Relaxed surfaces of Dy2NH2 (P-3m1)

Miller indices refer to the conventional cell with roughly a = 3.5 Å, c = 5.8 Å. A slab's termination, or an adsorbate's site, needn't be the most stable one. Unless it was free, the lattice is the bulk crystal's, which may come from another functional.

A (0001) slab (6 Dy, 6 H and 3 N atoms), relaxed in r2SCAN+rVV10:
15
Lattice="3.5262 0 0 -1.7631 3.0538 0 0 0 31.3853" pbc="T T F"
H 0 2.036 7.535
Dy 1.763 1.018 8.615
N 0 0 9.832
Dy 0 2.036 11.29
H 1.763 1.018 12.103
H 0 2.036 13.48
Dy 1.763 1.018 14.338
N 0 0 15.693
Dy 0 2.036 17.048
H 1.763 1.018 17.906
H 0 2.036 19.282
Dy 1.763 1.018 20.096
N 0 0 21.553
Dy 0 2.036 22.771
H 1.763 1.018 23.85

A (01-11) slab (12 Dy, 12 H and 6 N atoms), relaxed in r2SCAN+rVV10:
30
Lattice="3.5262 0 0 -1.7631 6.5491 0 0 0 30.3705" pbc="T T F"
H 1.763 3.592 7.405
Dy -0.001 4.898 8.262
N 1.763 6.531 8.546
Dy 1.763 1.606 8.744
H 0 2.904 9.144
H 0 5.04 10.356
Dy 1.763 6.27 10.907
N 1.763 1.406 11.096
Dy 0 3.083 11.364
H 1.763 4.313 11.915
H 1.763 6.488 13.093
Dy 1.763 1.202 13.563
N 0 2.842 13.829
Dy 1.763 4.511 14.107
H 0 5.773 14.597
H 1.763 1.346 15.773
Dy 0 2.608 16.264
N 1.763 4.277 16.541
Dy 0 5.918 16.808
H 0 0.632 17.277
H 0 2.807 18.456
Dy 1.763 4.036 19.007
N 0 5.713 19.275
Dy 0.001 0.85 19.463
H 1.763 2.079 20.014
H 1.763 4.216 21.227
Dy 0 5.514 21.626
N 0 0.589 21.824
Dy 1.764 2.222 22.108
H 0 3.528 22.966

A (12-33) slab (22 Dy, 22 H and 11 N atoms), relaxed in r2SCAN+rVV10:
55
Lattice="6.7823 0 0 0.9167 9.2843 0 0 0 26.5083" pbc="T T F"
H 3.906 1.311 7.493
Dy 5.782 8.66 7.754
N 6.615 0.341 8.46
H 4.835 4.492 8.518
H 3.761 8.375 8.589
Dy 1.954 1.163 8.932
Dy 5.625 2.323 8.861
N 0.915 3.284 9.449
H 5.844 7.396 9.471
H 3.652 2.363 9.769
Dy 6.611 5.338 9.825
Dy 2.931 4.428 9.999
N 1.807 6.436 10.435
Dy 7.454 8.603 10.61
H 5.783 1.473 10.803
H 4.657 5.61 10.779
Dy 3.849 7.679 10.802
N 1.809 0.481 11.184
Dy 0.66 2.613 11.707
H 5.531 8.818 11.691
H 6.714 4.713 11.817
Dy 3.882 1.64 11.851
N 2.746 3.761 12.263
Dy 1.609 5.898 12.721
H 0.86 7.982 12.717
H 5.527 2.811 12.77
Dy 4.8 4.898 12.874
N 3.667 7.004 13.254
Dy 2.533 9.11 13.634
H 0.89 1.912 13.738
H 6.473 6.026 13.791
Dy 5.724 8.11 13.788
N 3.671 0.962 14.245
H 6.485 0.011 14.692
Dy 2.534 3.084 14.657
Dy 5.757 2.11 14.802
H 1.802 5.189 14.817
N 4.607 4.242 15.324
H 0.634 3.251 15.706
Dy 3.484 6.329 15.707
H 2.677 8.398 15.73
Dy 6.662 5.404 15.899
N 5.527 7.572 16.073
Dy 3.485 0.295 16.51
H 2.765 2.361 16.739
Dy 7.505 8.67 16.683
H 1.489 6.612 17.038
N 5.502 1.439 17.059
Dy 0.791 2.4 17.647
Dy 4.463 3.561 17.577
H 3.573 5.632 17.92
H 1.582 0.232 17.99
N 6.584 4.383 18.048
Dy 1.551 5.348 18.755
H 2.511 3.413 19.015

A (11-21) slab (14 Dy, 14 H and 7 N atoms), relaxed in r2SCAN+rVV10:
35
Lattice="6.1076 0 0 3.0538 6.0559 0 0 0 26.7583" pbc="T T F"
Dy 4.263 4.429 8.009
N 6.104 5.412 8.619
Dy 4.825 0.796 8.683
H 3.089 2.465 8.916
H 6.889 1.556 8.983
H 5.127 2.947 9.346
Dy 7.179 3.689 9.608
N 3.067 5.066 9.95
Dy 1.997 0.339 10.397
H 4.136 1.111 10.654
H 2.027 2.416 11.128
Dy 4.065 3.238 11.284
N 6.109 4.485 11.698
Dy 8.121 5.808 12.102
H 0.98 0.587 12.334
H 5.083 1.881 12.705
Dy 7.13 2.712 13.016
N 3.054 4.003 13.379
Dy 5.085 5.294 13.742
H 4.079 0.068 14.053
H 2.074 1.362 14.424
Dy 4.094 2.197 14.657
N 6.106 3.52 15.06
Dy 8.151 4.767 15.475
H 4.081 5.589 15.63
H 5.026 0.838 16.105
Dy 1.057 1.61 16.361
N 3.041 2.939 16.809
Dy 5.037 4.317 17.151
H 7.088 5.058 17.413
H 2.272 0.393 17.775
H 3.018 5.54 17.843
Dy 4.336 1.153 18.076
N 6.111 2.593 18.139
Dy 1.845 3.577 18.749

A (13-41) slab (26 Dy, 26 H and 13 N atoms), relaxed in r2SCAN+rVV10:
65
Lattice="6.7823 0 0 -0.3657 10.9759 0 0 0 26.1246" pbc="T T F"
H 5.856 2.354 7.834
Dy 3.515 7.981 7.846
N 3.905 5.886 8.312
H 1.297 7.514 8.436
Dy 3.986 3.574 8.456
Dy 5.609 0.132 8.627
H 3.721 1.349 8.668
H 0.858 4.991 8.697
N 5.359 8.723 8.97
Dy 5.866 6.352 9.3
Dy 0.577 2.92 9.434
H 5.581 4.128 9.668
N 0.714 0.577 9.794
H 2.755 8.1 9.824
Dy 0.749 9.194 10.014
Dy 2.464 5.905 10.146
N 2.755 3.506 10.425
H 0.667 7.089 10.619
H 4.48 10.972 10.575
Dy 2.959 1.086 10.785
Dy 4.326 8.813 11.088
H 2.406 9.914 11.322
H -0.059 2.886 11.424
N 4.609 6.39 11.399
Dy 4.827 3.996 11.739
Dy 6.526 0.716 11.925
H 4.596 1.82 12.108
N 6.433 9.285 12.223
H 1.783 5.752 12.256
Dy -0.134 6.885 12.595
Dy 1.606 3.576 12.703
H 6.513 4.699 12.98
N 1.833 1.194 13.062
H 3.57 8.664 13.144
Dy 1.695 9.788 13.422
Dy 3.435 6.479 13.53
N 3.65 4.079 13.902
H 1.518 7.612 13.868
H 5.853 0.568 14.017
Dy 3.923 1.672 14.2
Dy 5.256 9.367 14.385
N 5.474 6.973 14.726
H 3.36 10.478 14.701
H 0.895 3.45 14.803
Dy 5.757 4.551 15.037
Dy 0.707 1.302 15.34
H 5.604 2.392 15.549
H 2.634 6.274 15.506
N 0.546 9.858 15.7
Dy 0.837 7.459 15.978
Dy 2.552 4.17 16.111
N 2.953 1.811 16.331
H 0.546 5.264 16.3
H 4.503 9.236 16.457
Dy 2.724 10.444 16.691
Dy 4.217 7.012 16.825
N 4.724 4.641 17.155
H 2.443 8.373 17.428
H 6.728 1.038 17.457
Dy 4.839 2.256 17.498
H 2.004 5.85 17.689
Dy 6.098 9.789 17.669
N 6.178 7.478 17.813
H 4.593 0.034 18.291
Dy 6.569 5.383 18.279

A (12-32) slab (20 Dy, 20 H and 10 N atoms), relaxed in r2SCAN+rVV10:
50
Lattice="6.7823 0 0 3.1156 8.5787 0 0 0 25.2718" pbc="T T F"
H 3.076 2.716 7.698
Dy 4.956 7.414 7.751
N 0.108 0.124 8.083
Dy 4.836 1.179 8.077
H 2.795 0.541 8.768
Dy 1.151 1.956 8.838
H 7.252 7.478 8.755
H 2.179 5.816 8.887
N 5.849 3.104 9
Dy 3.844 4.361 9.04
Dy 6.985 5.188 9.784
H 1.905 3.749 9.861
N 4.914 6.463 9.885
H 4.882 0.65 10.112
Dy 2.779 7.645 10.086
Dy 6.095 8.389 10.863
H 7.701 6.868 10.97
N 0.941 1.12 11.051
H 3.966 3.897 11.111
Dy 5.612 2.391 11.227
H 3.708 1.59 11.957
Dy 2.067 3.073 11.965
N 6.791 4.36 12.071
H 3.048 7.083 12.199
Dy 4.716 5.63 12.252
Dy 7.932 6.298 13.019
H 2.817 4.846 13.073
N 5.857 7.568 13.201
Dy 0.683 0.276 13.307
H 5.825 1.759 13.315
Dy 3.92 0.959 14.045
N 1.809 2.23 14.221
H 8.682 8.031 14.161
H 4.947 5.061 14.302
Dy 6.553 3.539 14.409
H 4.65 2.7 15.16
Dy 3.086 4.283 15.186
N 7.734 5.465 15.387
H 3.96 8.179 15.411
Dy 5.663 6.74 15.488
Dy 8.804 7.567 16.232
N 3.683 0.245 16.272
Dy 1.598 1.393 16.434
H 3.687 6.113 16.385
H 6.737 2.808 16.504
H 5.396 4.45 16.517
Dy 4.696 2.171 17.195
N 2.642 3.225 17.189
Dy 7.692 4.514 17.521
H 6.456 0.634 17.574

A (10-11) slab (12 Dy, 12 H and 6 N atoms), relaxed in r2SCAN+rVV10:
30
Lattice="3.5262 0 0 1.7631 6.5491 0 0 0 31.1939" pbc="T T F"
Dy 1.763 0.233 7.724
H 1.763 2.341 8.561
H 3.526 0.892 8.924
N 3.526 5.258 9.191
Dy 3.526 3.056 9.865
Dy 1.763 5.84 10.483
H 3.526 1.346 11.357
N 1.763 3.663 11.475
H 3.526 6.192 11.816
Dy 1.763 1.587 12.731
Dy 3.526 4.412 13.095
H 3.526 6.383 14.117
N 3.526 2.279 14.24
H 1.763 4.709 14.367
Dy 3.526 0.133 15.407
Dy 1.763 2.998 15.787
H 1.763 4.971 16.827
N 1.763 0.851 16.954
H 3.526 3.296 17.077
Dy 3.526 5.268 18.098
Dy 3.526 1.544 18.463
H 3.526 3.487 19.378
N 1.763 6.017 19.719
H 1.763 1.784 19.837
Dy 1.763 3.839 20.711
Dy 1.763 0.074 21.329
N 3.526 4.422 22.003
H 1.763 2.238 22.269
H 3.526 0.79 22.633
Dy 3.526 2.898 23.47

A (11-22) slab (14 Dy, 14 H and 7 N atoms), relaxed in r2SCAN+rVV10:
35
Lattice="6.1076 0 0 0 6.7823 0 0 0 25.9888" pbc="T T F"
Dy 2.476 0.976 7.818
H 4.446 1.908 7.884
H 2.097 2.985 8.623
N 3.278 6.002 8.704
Dy 4.086 3.896 9.287
Dy 5.149 0.207 9.424
H 1.098 0.97 9.405
N 6.025 4.968 10.15
H 5.128 2.198 10.311
Dy 1.066 2.931 10.703
Dy 2.01 6.083 10.676
H 4.078 0.078 11.234
N 3.06 4.043 11.424
H 2.056 1.245 11.771
Dy 4.091 1.996 12.26
Dy 5.112 5.17 12.289
H 1.057 5.91 12.652
N 0 3.116 12.994
H 5.051 0.321 13.337
Dy 0.995 1.061 13.7
Dy 2.017 4.236 13.729
H 4.052 4.986 14.218
N 3.048 2.188 14.564
H 2.03 6.154 14.754
Dy 4.097 0.148 15.313
Dy 5.041 3.3 15.286
H 0.98 4.033 15.678
N 0.082 1.263 15.839
H 5.009 5.261 16.584
Dy 0.958 6.024 16.565
Dy 2.021 2.335 16.702
N 2.83 0.229 17.285
H 4.01 3.246 17.366
H 1.662 4.323 18.105
Dy 3.631 5.255 18.17

A (21-33) slab (22 Dy, 22 H and 11 N atoms), relaxed in r2SCAN+rVV10:
55
Lattice="6.7823 0 0 -0.9167 9.2843 0 0 0 27.1688" pbc="T T F"
Dy -0.028 7.076 7.889
H 0.981 5.162 8.299
Dy 6.59 1.154 8.612
H 2.017 7.517 8.598
N 5.068 6.326 8.95
H -0.025 8.616 9.348
H 1.821 1.427 9.641
Dy 2.962 5.649 9.586
N 5.109 0.395 9.907
Dy 6.063 4.558 9.868
H 0.054 2.541 10.341
Dy 2.045 8.895 10.412
Dy 5.206 7.821 10.731
N 4.022 3.862 10.768
H 1.263 4.786 10.775
Dy 2.012 2.84 11.506
H 5.981 5.871 11.53
N 3.104 7.002 11.542
Dy 5.143 1.873 11.636
H 0.382 8.103 11.763
N 3.094 0.969 12.534
Dy 1.077 6.121 12.531
H 5.047 9.202 12.488
H 0.339 1.987 12.721
Dy 4.253 5.102 12.729
H 4.995 3.17 13.43
Dy 1.072 0.084 13.569
N 2.199 4.235 13.584
Dy 3.326 8.386 13.599
H 6.185 5.3 13.739
Dy 0.145 3.367 14.439
H 4.059 6.483 14.448
Dy 3.321 2.348 14.637
N 1.304 7.501 14.635
H 5.216 8.552 14.681
H 4.016 0.366 15.406
Dy 6.037 6.596 15.533
N 1.294 1.467 15.627
H 5.199 2.599 15.639
Dy 2.386 5.63 15.663
Dy 5.974 0.649 16.438
H 3.135 3.684 16.394
N 0.376 4.607 16.401
H 4.344 5.928 16.828
Dy 1.437 8.859 16.756
Dy 5.117 3.912 17.301
N -0.711 8.075 17.262
H 2.577 7.043 17.528
Dy 1.436 2.821 17.583
H 3.506 9.138 17.821
N 6.112 2.144 18.219
H 2.381 0.953 18.571
Dy 4.59 7.316 18.557
H 3.417 3.308 18.87
Dy 4.426 1.394 19.28

A (10-12) slab (12 Dy, 12 H and 6 N atoms), relaxed in r2SCAN+rVV10:
30
Lattice="3.5262 0 0 0 8.4183 0 0 0 27.6816" pbc="T T F"
H 1.763 0.945 7.82
Dy 0 5.954 8.117
Dy 0 1.747 8.929
N 0 4 8.935
H 1.763 6.208 9.474
H 0 7.887 9.526
Dy 1.763 4.188 10.4
N 1.763 1.759 10.644
Dy 1.763 7.777 11.041
H 0 4.032 11.759
H 1.763 5.751 11.949
Dy 0 1.921 12.369
N 0 7.963 12.72
Dy 0 5.586 13.249
H 1.763 1.835 13.679
H 0 3.479 14.003
Dy 1.763 8.147 14.432
N 1.763 5.77 14.961
Dy 1.763 3.394 15.312
H 0 7.982 15.733
H 1.763 1.283 15.922
Dy 0 5.956 16.64
N 0 3.556 17.038
Dy 0 1.126 17.282
H 1.763 5.847 18.156
H 0 7.525 18.208
N 1.763 1.315 18.747
Dy 1.763 3.568 18.753
Dy 1.763 7.779 19.564
H 0 4.37 19.861
